Relaxed structures from a DFT study of interstitial H near the interface of amorphous Al2O3 on amorphous In3GaZn2O8

They can include metastable forms and reference structures, such as a clean host or a free molecule. Learned potentials proposed many of the starting structures, and made any amorphous part.

A periodic cell (Al52Ga10HIn30O158Zn20, charge +1), relaxed in r2SCAN:
271
Lattice="11 0 0 0 11 0 0 0 26.1985" pbc="T T T"
O 7.562 9.425 0.242
O 0.354 9.999 0.248
In 8.244 3.449 0.337
In 2.565 3.791 0.637
O 5.605 7.122 0.654
Zn 6.906 0.181 0.802
Zn 3.599 0.357 0.767
Ga 5.771 5.222 1.046
O 8.973 5.227 0.973
O 5.972 3.161 1.14
In 9.392 9.081 1.137
In 10.893 5.896 1.151
In 3.564 7.442 1.177
O 3.883 5.224 1.43
O 1.35 7.522 1.353
Zn 0.071 2.424 1.601
O 9.207 2.28 1.718
O 3.257 9.669 1.745
O 3.267 2.066 1.893
Zn 1.375 9.982 1.987
O 0.958 4.093 2.188
O 5.833 0.088 2.425
H 1.129 7.395 2.35
O 9.553 7.426 2.402
O 0.862 0.856 2.603
O 8.86 10.522 2.579
In 5.345 2.1 2.79
O 6.483 5.61 2.799
Zn 8.42 5.742 2.784
O 4.021 7.307 3.223
Zn 4.249 5.193 3.435
Ga 2.366 1.618 3.498
Zn 8.889 2.774 3.541
Ga 10.298 0.108 3.571
O 0.274 9.489 3.618
In 4.321 9.52 3.58
O 0.742 6.703 3.674
O 7.186 1.976 3.927
O 9.483 4.559 4.005
O 4.738 3.491 4.182
Ga 10.243 7.763 4.152
O 6.183 8.964 4.238
In 7.28 10.739 4.182
O 3.578 0.439 4.266
In 0.705 4.566 4.258
Zn 2.49 7.157 4.487
O 10.052 1.552 4.617
In 6.426 6.934 4.611
O 2.746 5.293 4.801
O 1.759 2.667 4.869
O 8.574 7.18 4.99
O 3.006 8.835 5.271
Zn 1.206 9.54 5.389
In 6.315 2.911 5.617
O 8.887 10.216 5.557
O 6.878 5.046 5.682
O 10.858 8.175 5.929
O 6.344 0.526 5.992
Zn 4.311 0.554 6.067
In 9 4.998 6.076
O 0.175 4.943 6.248
In 3.113 3.948 6.257
O 5.122 6.944 6.275
In 9.185 1.089 6.495
Zn 1.152 1.666 6.506
O 4.513 2.432 6.615
O 8.123 2.988 6.737
In 8.898 8.453 6.867
O 1.126 10.732 6.864
Zn 0.408 6.634 7.086
In 3.937 8.319 7.179
Zn 5.87 5.501 7.324
O 10.596 2.161 7.469
O 9.384 6.445 7.648
O 4.304 10.366 7.638
O 2.128 2.846 7.756
O 1.817 7.816 7.869
O 7.165 8.762 7.984
In 6.447 10.796 8.013
O 4.17 4.754 8.086
Ga 0.942 9.521 8.219
O 8.388 0.576 8.384
In 4.011 2.566 8.713
O 10.189 9.168 8.786
O 5.966 1.745 8.91
In 7.794 2.806 8.854
O 6.839 4.85 8.91
In 0.385 3.045 9.13
Zn 8.648 5.625 9.255
O 4.398 8.08 9.274
O 9.444 3.879 9.724
Zn 2.29 7.54 9.829
O 1.829 9.682 9.839
In 6.586 8.204 9.947
In 3.97 10.152 9.9
O 3.267 1.116 10.028
In 4.832 5.224 10.063
In 9.258 0.088 10.199
O 6.103 10.254 10.191
O 10.863 1.342 10.344
Ga 10.174 8.069 10.34
O 1.849 3.761 10.398
O 8.517 7.223 10.409
O 0.543 6.918 10.612
Zn 1.499 0.451 10.679
O 4.647 3.271 10.723
Zn 5.97 1.655 10.924
O 7.962 1.689 10.875
O 3.212 6.333 11.056
O 6.033 6.508 11.158
O 9.864 9.528 11.521
Ga 3.011 2.757 11.567
In 9.228 2.969 11.87
In 1.439 5.324 11.855
O 3.736 9.551 12.011
Zn 7.884 6.389 12.141
O 2.095 1.31 12.327
In 4.501 7.494 12.296
O 10.847 4.017 12.432
O 7.954 4.539 12.61
O 6.263 8.6 12.646
O 5.302 1.25 12.68
O 2.905 4.091 12.846
Zn 5.518 10.367 12.795
O 10.003 1.397 13.284
Ga 9.917 8.968 13.299
O 8.699 7.567 13.493
Ga 0.822 1.443 13.601
In 2.448 9.467 13.636
O 0.617 8.375 13.725
O 0.916 5.662 14.036
O 3.402 7.534 13.997
Ga 5.879 2.066 14.197
O 5.674 3.911 14.248
Al 10.953 4.227 14.163
Al 7.519 4.219 14.29
Zn 3.842 4.509 14.36
O 7.692 2.416 14.461
In 7.125 8.51 14.57
O 1.293 10.944 14.562
O 0.912 2.876 14.745
O 6.328 10.45 14.666
O 9.389 9.921 14.818
Al 0.739 7.096 14.952
O 9.441 4.488 15.056
In 9.13 1.074 15.204
O 7.273 5.707 15.36
O 3.056 9.392 15.712
Al 3.63 7.644 15.844
O 5.228 1.577 15.915
O 4.033 5.775 15.897
O 10.196 7.254 15.863
O 5.606 7.689 15.932
Al 8.959 5.973 15.966
O 1.911 6.904 16.226
Al 6.12 0.064 16.279
O 2.984 3.532 16.284
Al 9.746 8.959 16.308
Al 1.803 10.523 16.25
Al 5.752 5.86 16.385
Al 1.214 2.642 16.504
O 8.062 8.462 16.623
O 10.372 2.051 16.7
Al 2.361 5.204 16.683
O 7.803 0.395 16.782
O 2.048 1.137 16.865
Al 4.519 2.876 16.938
O 0.272 9.72 16.925
O 0.624 4.321 17.044
O 5.712 4.188 17.216
Al 9.755 3.584 17.377
O 5.478 9.857 17.399
O 8.869 5.17 17.549
Al 6.517 8.284 17.484
O 8.013 2.889 17.819
O 3.846 7.757 17.87
O 6.592 6.42 17.965
Al 7.237 4.461 18.108
O 2.575 10.258 18.222
Al 7.891 1.231 18.331
Al 4.071 9.409 18.35
O 4.186 2.033 18.433
O 2.528 5.312 18.44
Al 2.525 1.134 18.686
Al 0.81 9.615 18.656
O 1.404 2.57 18.787
Al 2.687 6.971 18.942
Al 1.081 4.376 19.057
O 6.45 0.619 19.178
O 10.168 3.494 19.178
O 1.299 8.002 19.162
O 6.794 8.567 19.249
O 10.118 9.091 19.257
O 9.292 0.882 19.364
O 0.755 0.199 19.543
Al 10.855 1.849 19.51
O 0.015 5.752 19.473
Al 7.176 6.833 19.687
Al 5.044 1.571 19.94
O 7.452 4.758 19.867
Al 9.397 5.043 19.949
Al 10.631 7.444 19.908
O 8.888 6.818 20.04
O 4.505 9.386 20.159
Al 9.438 10.347 20.249
Al 6.351 10.021 20.286
O 3.324 0.91 20.392
O 3.384 6.812 20.559
O 5.858 2.873 20.941
O 1.839 4.298 20.864
O 5.893 6.428 20.879
O 7.94 10.196 21.085
O 0.409 1.888 21.255
Al 6.096 4.672 21.296
Al 4.776 7.79 21.323
Al 0.921 0.177 21.425
O 5.541 0.398 21.398
Al 3.766 10.524 21.471
O 9.762 4.632 21.641
Al 2.904 5.499 21.627
O 0.114 7.442 21.627
O 2.063 9.828 21.555
O 10.383 10.389 21.722
Al 1.375 3.071 22.033
O 6.108 8.799 22.018
O 4.325 4.594 22.215
Al 6.429 1.738 22.257
Al 1.673 8.134 22.376
Al 0.068 5.739 22.515
O 3.566 8.226 22.643
O 8.11 2.208 22.685
Al 7.536 9.526 22.661
O 7.138 4.817 22.815
O 1.84 6.28 22.797
Al 8.747 3.986 22.939
O 2.741 2.379 22.988
O 0.616 4.003 23.265
O 3.949 10.889 23.295
O 0.965 0.4 23.44
Al 10.431 9.971 23.408
Al 4.096 3.399 23.507
O 8.969 8.861 23.481
O 7.025 -0.001 23.637
O 5.545 2.38 23.678
O 9.858 5.89 23.81
Al 2.611 0.831 23.876
O 0.727 8.795 23.876
Al 8.398 1.298 24.227
Al 6.509 5.719 24.228
O 4.952 6.398 24.164
Al 4.055 7.846 24.272
Al 9.232 7.35 24.433
Al 5.366 10.74 24.355
O 9.786 0.241 24.584
O 9.299 3.345 24.57
O 7.524 7.077 24.826
Al 0.036 3.755 24.871
O 5.291 9.052 24.883
Al 0.487 0.564 25.338
O 3.954 3.363 25.291
O 6.534 4.532 25.539
O 2.731 7.961 25.462
O 2.305 0.547 25.554
Al 5.645 2.574 25.58
Al 0.98 8.417 25.618
O 7.42 1.716 25.656
O 5.147 0.739 25.817
O 0.409 2.276 25.836
Al 6.523 8.167 25.818
O 0.971 4.888 25.856
O 10.286 7.688 25.853

A periodic cell (Al52Ga10HIn30O158Zn20, charge -1), relaxed in r2SCAN:
271
Lattice="11 0 0 0 11 0 0 0 26.1985" pbc="T T T"
O 7.579 9.474 0.211
O 0.384 10.043 0.249
In 8.246 3.527 0.381
In 2.567 3.733 0.633
O 5.566 7.135 0.587
Zn 3.658 0.321 0.759
Zn 7.16 0.253 0.967
O 9.249 5.182 0.979
Ga 5.731 5.252 1.041
O 5.97 3.198 1.139
In 3.512 7.463 1.11
O 1.345 7.678 1.139
In 9.423 9.095 1.09
O 3.852 5.212 1.4
In 0.109 6.004 1.437
Zn 0.049 2.456 1.637
O 3.409 9.631 1.612
O 9.177 2.278 1.733
O 3.264 2.033 1.906
Zn 1.393 9.618 2.049
O 1.039 4.007 2.285
O 5.845 0.172 2.408
O 9.381 7.485 2.399
O 8.717 10.63 2.434
O 0.826 0.79 2.556
O 6.53 5.609 2.739
Zn 8.444 5.737 2.673
In 5.3 2.147 2.787
O 4.004 7.186 3.206
Ga 10.207 0.176 3.407
Zn 4.072 5.178 3.418
Ga 2.299 1.541 3.465
Zn 8.802 2.789 3.546
H 2.072 8.905 3.468
O 0.503 6.532 3.626
In 4.152 9.42 3.6
O 10.912 9.489 3.64
O 7.116 2 3.954
O 9.412 4.546 4.01
Ga 10.109 7.764 4.129
O 6.079 8.94 4.15
O 4.637 3.526 4.214
In 7.167 10.716 4.16
O 3.496 0.373 4.285
In 0.611 4.472 4.337
Zn 2.291 7.189 4.257
In 6.344 6.902 4.533
O 9.965 1.529 4.579
O 1.724 2.59 4.876
O 2.602 5.34 4.853
O 8.475 7.157 5.029
Zn 1.204 9.44 5.232
O 3.031 8.671 5.422
O 8.706 10.177 5.609
In 6.275 2.86 5.657
O 6.796 4.968 5.653
O 10.821 8.116 5.922
O 6.259 0.506 5.987
In 8.9 5.031 6.048
Zn 4.235 0.472 6.07
In 3.125 3.886 6.151
O 0.045 4.836 6.337
O 5.331 7.033 6.383
In 9.148 1.05 6.456
Zn 1.188 1.551 6.507
O 4.464 2.367 6.616
O 8.13 2.962 6.747
O 1.197 10.612 6.757
In 8.821 8.428 6.859
Zn 0.36 6.577 7.056
In 3.934 8.238 7.234
Zn 5.891 5.481 7.328
O 10.639 1.857 7.561
O 2.095 2.86 7.709
O 9.311 6.456 7.656
O 4.287 10.334 7.687
O 1.754 7.728 7.924
In 6.403 10.793 8.011
O 4.174 4.741 8.068
O 7.195 8.814 8.13
Ga 0.932 9.46 8.142
O 8.329 0.585 8.368
In 3.973 2.585 8.695
In 7.78 2.78 8.849
O 10.178 9.197 8.803
O 5.929 1.748 8.895
O 6.833 4.813 8.932
In 0.373 3.045 9.056
Zn 8.625 5.618 9.256
O 4.376 8.067 9.34
O 9.456 3.87 9.682
Zn 2.258 7.516 9.844
O 1.784 9.705 9.796
In 3.912 10.162 9.887
O 3.208 1.144 10.02
In 4.842 5.21 10.047
In 9.289 0.065 10.11
In 6.573 8.247 10.052
Ga 10.163 8.068 10.336
O 6.021 10.304 10.276
O 10.806 1.409 10.425
O 1.827 3.733 10.378
O 8.514 7.208 10.436
Zn 1.436 0.457 10.654
O 4.637 3.261 10.717
O 0.526 6.925 10.67
Zn 5.965 1.625 10.902
O 7.959 1.66 10.858
O 3.199 6.297 11.058
O 6.027 6.477 11.186
Ga 2.999 2.715 11.536
O 9.854 9.531 11.518
In 9.29 2.905 11.811
In 1.438 5.287 11.84
O 3.707 9.535 12.008
Zn 7.904 6.33 12.136
O 2.083 1.266 12.322
In 4.476 7.481 12.278
O 10.852 4.003 12.434
O 7.986 4.484 12.593
O 6.259 8.597 12.607
O 5.289 1.25 12.678
Zn 5.525 10.368 12.721
O 2.891 4.037 12.841
O 10.018 1.394 13.314
Ga 9.92 8.953 13.286
O 8.695 7.553 13.487
Ga 0.837 1.426 13.614
In 2.452 9.47 13.647
O 0.622 8.37 13.73
O 0.928 5.644 14.034
O 3.41 7.529 13.998
Ga 5.88 2.047 14.195
O 5.684 3.895 14.236
Al 10.968 4.206 14.159
Al 7.538 4.186 14.272
Zn 3.846 4.476 14.342
O 7.689 2.392 14.487
In 7.122 8.506 14.542
O 6.336 10.443 14.646
O 1.307 10.938 14.594
O 0.937 2.865 14.749
O 9.406 9.908 14.811
Al 0.756 7.08 14.944
O 9.454 4.471 15.044
In 9.145 1.063 15.213
O 7.285 5.682 15.339
O 3.067 9.379 15.719
Al 3.643 7.629 15.841
O 5.236 1.559 15.921
O 4.046 5.755 15.884
Al 8.97 5.958 15.946
O 10.211 7.238 15.852
O 5.622 7.669 15.913
O 1.926 6.887 16.22
Al 6.141 0.05 16.269
O 3.005 3.515 16.291
Al 9.764 8.945 16.296
Al 1.822 10.512 16.279
Al 5.769 5.836 16.367
Al 1.234 2.632 16.51
O 8.078 8.447 16.603
O 10.393 2.046 16.699
Al 2.374 5.188 16.682
O 7.824 0.378 16.783
O 2.063 1.131 16.888
O 0.28 9.709 16.942
Al 4.535 2.855 16.953
O 0.643 4.313 17.034
O 5.732 4.17 17.211
Al 9.778 3.577 17.378
O 5.494 9.836 17.376
O 8.884 5.158 17.528
Al 6.535 8.266 17.469
O 8.037 2.875 17.814
O 6.61 6.404 17.946
O 3.862 7.745 17.856
Al 7.26 4.448 18.103
O 2.59 10.247 18.22
Al 7.911 1.218 18.335
Al 4.091 9.4 18.342
O 2.546 5.304 18.439
O 4.206 2.027 18.456
Al 2.539 1.129 18.72
Al 0.83 9.621 18.681
O 1.429 2.58 18.801
Al 2.708 6.964 18.941
Al 1.101 4.378 19.076
O 6.465 0.604 19.159
O 10.191 3.497 19.175
O 1.323 7.999 19.157
O 6.818 8.553 19.227
O 10.15 9.102 19.288
O 9.322 0.889 19.361
O 0.031 5.761 19.441
Al 10.881 1.859 19.531
O 0.787 0.217 19.557
Al 7.201 6.821 19.675
O 7.49 4.751 19.856
Al 9.424 5.046 19.948
Al 10.655 7.445 19.912
Al 5.074 1.554 19.97
O 8.912 6.819 20.027
O 4.524 9.374 20.133
Al 6.371 10.002 20.286
Al 9.471 10.367 20.272
O 3.343 0.892 20.407
O 3.42 6.794 20.543
O 1.825 4.323 20.894
O 5.919 6.406 20.853
O 5.917 2.845 20.956
O 7.96 10.225 21.069
O 0.43 1.917 21.27
Al 6.124 4.65 21.31
Al 4.816 7.778 21.297
O 5.56 0.379 21.383
Al 0.948 0.204 21.476
O 2.063 9.828 21.536
Al 3.783 10.489 21.491
O 9.825 4.642 21.627
Al 2.932 5.507 21.635
O 0.14 7.439 21.624
O 10.4 10.424 21.747
O 6.162 8.797 21.954
Al 1.365 3.105 22.088
O 4.351 4.577 22.18
Al 6.502 1.686 22.302
Al 1.689 8.165 22.396
Al 0.097 5.763 22.529
O 3.614 8.288 22.578
O 8.169 2.276 22.686
Al 7.543 9.58 22.66
O 7.175 4.855 22.812
O 1.878 6.309 22.8
O 2.76 2.421 22.997
Al 8.803 4.077 22.964
O 0.625 4.048 23.333
O 3.974 10.918 23.297
O 1.016 0.423 23.426
Al 10.443 10.003 23.444
Al 4.14 3.412 23.506
O 8.968 8.903 23.467
O 7.02 0.088 23.566
O 5.592 2.412 23.673
O 9.807 5.895 23.769
Al 2.646 0.87 23.89
O 0.737 8.811 23.865
O 4.986 6.421 24.028
Al 6.535 5.759 24.225
Al 4.126 7.89 24.207
Al 8.528 1.48 24.269
Al 9.226 7.383 24.425
Al 5.405 10.79 24.369
O 9.833 0.309 24.591
O 9.327 3.353 24.588
O 7.528 7.115 24.828
O 5.371 9.079 24.802
Al 0.053 3.835 24.967
O 3.998 3.397 25.283
O 2.798 8.009 25.33
Al 0.533 0.588 25.407
O 2.341 0.64 25.565
Al 5.67 2.559 25.59
O 6.584 4.6 25.559
Al 1.015 8.389 25.635
O 7.464 1.768 25.672
O 5.159 0.788 25.794
O 10.249 7.773 25.796
Al 6.538 8.216 25.831
O 0.42 2.318 25.875
O 1.008 4.93 25.963

A periodic cell (Al52Ga10HIn30O158Zn20, charge -1), relaxed in r2SCAN:
271
Lattice="11 0 0 0 11 0 0 0 26.1985" pbc="T T T"
O 7.559 9.484 0.232
O 0.34 10.068 0.204
In 8.211 3.524 0.389
In 2.528 3.718 0.621
O 5.526 7.189 0.602
Zn 3.608 0.319 0.782
Zn 6.979 0.26 0.81
O 9.22 5.183 0.964
Ga 5.728 5.292 1
O 5.963 3.185 1.12
In 3.454 7.456 1.123
In 9.403 9.094 1.098
O 1.306 7.722 1.151
O 3.845 5.223 1.317
In 0.098 6.002 1.416
Zn 10.994 2.326 1.602
O 9.118 2.199 1.676
O 3.27 9.65 1.754
O 3.27 2.035 1.899
Zn 1.33 9.711 1.98
O 0.951 3.92 2.197
O 5.851 0.134 2.38
O 9.515 7.454 2.393
O 0.851 0.768 2.598
O 8.861 10.501 2.587
O 6.523 5.636 2.701
Zn 8.451 5.733 2.68
In 5.325 2.12 2.784
O 3.951 7.185 3.199
Zn 4.114 5.141 3.305
Ga 2.335 1.554 3.483
Zn 8.816 2.692 3.509
Ga 10.313 0.045 3.58
O 0.62 6.44 3.645
In 4.253 9.436 3.611
O 0.251 9.408 3.651
O 7.128 1.944 3.961
O 9.374 4.477 3.964
H 2.596 4.938 4.084
Ga 10.246 7.685 4.13
O 6.171 8.901 4.074
O 4.724 3.554 4.166
In 0.534 4.336 4.243
In 7.236 10.694 4.153
O 3.561 0.396 4.26
Zn 2.414 6.911 4.423
O 10.036 1.52 4.599
In 6.429 6.884 4.563
O 1.776 2.624 4.889
O 8.565 7.121 4.969
O 2.969 8.721 5.193
Zn 1.212 9.451 5.408
In 6.255 2.866 5.648
O 8.845 10.166 5.565
O 6.816 4.975 5.653
O 10.876 8.057 5.915
O 6.268 0.478 5.972
In 8.933 5.005 6.049
Zn 4.231 0.49 6.09
In 3.065 4.096 6.235
O 0.059 4.801 6.224
O 2.655 6.125 6.217
O 5.481 7.128 6.417
In 9.159 1.054 6.479
Zn 1.196 1.64 6.539
O 4.388 2.43 6.547
O 8.108 2.947 6.734
O 1.168 10.689 6.848
Zn 0.741 6.505 6.859
In 8.905 8.365 6.858
In 3.784 8.031 7.114
Zn 5.939 5.51 7.349
O 10.622 1.936 7.561
O 9.264 6.398 7.631
O 4.263 10.214 7.592
O 2.078 2.946 7.744
O 1.737 7.883 7.99
In 6.393 10.741 7.979
O 4.271 4.705 8.124
O 7.289 8.824 8.106
Ga 0.916 9.557 8.259
O 8.318 0.588 8.368
In 3.976 2.576 8.669
In 7.768 2.773 8.849
O 10.159 9.226 8.841
O 5.915 1.715 8.855
O 6.86 4.799 8.96
In 0.366 3.046 9.112
Zn 8.651 5.606 9.26
O 4.38 8.006 9.277
O 9.449 3.852 9.724
In 3.901 10.107 9.8
Zn 2.253 7.522 9.872
O 1.764 9.721 9.907
O 3.222 1.102 9.956
In 6.55 8.19 9.952
In 9.269 0.061 10.122
In 4.854 5.196 10.079
O 6.006 10.251 10.223
O 10.808 1.388 10.439
O 1.812 3.751 10.424
O 8.508 7.199 10.439
Ga 10.149 8.071 10.358
Zn 1.472 0.495 10.688
O 4.636 3.234 10.727
O 0.518 6.937 10.704
Zn 5.937 1.58 10.868
O 7.939 1.657 10.866
O 3.192 6.298 11.074
O 6.031 6.481 11.196
O 9.826 9.529 11.541
Ga 3.009 2.769 11.563
In 9.264 2.914 11.834
In 1.413 5.311 11.878
O 3.711 9.53 11.989
Zn 7.892 6.353 12.149
O 2.12 1.315 12.337
In 4.478 7.486 12.278
O 10.828 4.007 12.48
O 6.248 8.59 12.647
O 5.298 1.232 12.666
O 8.004 4.512 12.657
Zn 5.508 10.353 12.702
O 2.892 4.085 12.862
O 10.024 1.401 13.322
Ga 9.912 8.953 13.3
O 8.694 7.548 13.522
Ga 0.846 1.449 13.611
In 2.451 9.465 13.627
O 0.614 8.377 13.751
O 3.4 7.531 13.998
O 0.9 5.653 14.067
Ga 5.885 2.01 14.191
O 5.665 3.865 14.248
Al 10.954 4.207 14.207
Al 7.487 4.178 14.3
Zn 3.843 4.479 14.37
O 7.69 2.39 14.494
In 7.122 8.537 14.554
O 1.311 10.944 14.568
O 6.337 10.476 14.653
O 0.94 2.869 14.768
O 9.391 9.913 14.823
Al 0.744 7.094 14.968
In 9.155 1.068 15.22
O 9.486 4.436 15.198
O 7.281 5.662 15.374
O 3.067 9.391 15.713
Al 3.637 7.643 15.835
O 5.237 1.568 15.931
O 4.04 5.771 15.892
O 10.206 7.251 15.884
O 5.618 7.681 15.917
Al 8.953 5.986 15.993
O 1.924 6.907 16.234
Al 6.141 0.064 16.28
O 3.005 3.53 16.295
Al 9.754 8.958 16.31
Al 1.817 10.524 16.253
Al 5.755 5.854 16.387
Al 1.237 2.641 16.531
O 8.07 8.442 16.616
O 10.399 2.047 16.72
Al 2.372 5.203 16.683
O 7.827 0.382 16.79
O 2.073 1.135 16.872
O 0.278 9.728 16.929
Al 4.532 2.867 16.95
O 0.65 4.337 17.03
O 5.713 4.188 17.228
Al 9.767 3.623 17.3
O 5.487 9.85 17.381
Al 6.52 8.279 17.474
O 8.873 5.206 17.592
O 8.027 2.904 17.776
O 3.855 7.758 17.858
O 6.587 6.423 17.959
Al 7.245 4.463 18.11
O 2.581 10.261 18.223
Al 7.903 1.253 18.323
Al 4.078 9.413 18.334
O 2.538 5.319 18.441
O 4.193 2.04 18.451
Al 2.532 1.14 18.704
Al 0.821 9.64 18.665
O 1.423 2.593 18.769
Al 2.689 6.981 18.933
O 10.188 3.523 19.134
Al 1.077 4.396 19.05
O 6.455 0.637 19.151
O 1.307 8.022 19.154
O 6.801 8.573 19.232
O 10.13 9.123 19.264
O 9.303 0.916 19.357
O 0.024 5.789 19.432
O 0.767 0.235 19.537
Al 10.862 1.882 19.491
Al 7.181 6.842 19.681
O 7.463 4.762 19.863
Al 9.409 5.065 19.899
Al 10.635 7.468 19.898
Al 5.056 1.577 19.961
O 8.893 6.839 20.02
O 4.506 9.393 20.13
Al 6.353 10.028 20.27
Al 9.452 10.387 20.253
O 3.319 0.917 20.401
O 3.396 6.817 20.542
O 1.804 4.337 20.881
O 5.897 6.428 20.858
O 5.887 2.865 20.957
O 7.943 10.24 21.057
O 0.408 1.934 21.243
Al 6.107 4.669 21.3
Al 4.791 7.8 21.293
Al 0.928 0.224 21.447
O 5.54 0.397 21.368
O 2.045 9.848 21.529
Al 3.761 10.514 21.471
O 9.803 4.665 21.594
Al 2.906 5.523 21.624
O 0.112 7.465 21.615
O 10.384 10.437 21.728
O 6.134 8.816 21.958
Al 1.335 3.122 22.069
O 4.327 4.601 22.184
Al 6.482 1.703 22.291
Al 1.667 8.181 22.381
Al 0.067 5.78 22.499
O 3.587 8.296 22.583
Al 7.52 9.598 22.644
O 8.145 2.307 22.666
O 7.15 4.877 22.809
O 1.845 6.323 22.787
Al 8.791 4.119 22.948
O 2.728 2.437 22.985
O 0.589 4.062 23.314
O 3.95 10.935 23.279
O 0.995 0.445 23.419
Al 10.412 10.009 23.42
O 6.99 0.1 23.545
Al 4.11 3.422 23.492
O 8.941 8.913 23.455
O 5.554 2.407 23.666
O 9.765 5.903 23.74
Al 2.628 0.887 23.876
O 0.713 8.828 23.854
O 4.954 6.44 24.057
Al 8.529 1.532 24.245
Al 6.508 5.78 24.213
Al 4.096 7.91 24.214
Al 5.378 10.805 24.335
Al 9.198 7.393 24.411
O 9.805 0.331 24.553
O 9.306 3.365 24.578
O 7.501 7.133 24.831
O 5.346 9.104 24.803
Al 0.033 3.85 24.954
Al 0.512 0.598 25.347
O 3.963 3.375 25.273
O 2.775 8.051 25.349
O 2.331 0.618 25.553
O 7.424 1.79 25.621
Al 5.638 2.569 25.575
O 6.555 4.624 25.551
Al 0.981 8.411 25.623
O 5.148 0.763 25.808
O 0.424 2.323 25.838
O 10.222 7.782 25.782
Al 6.51 8.236 25.827
O 0.994 4.958 25.936
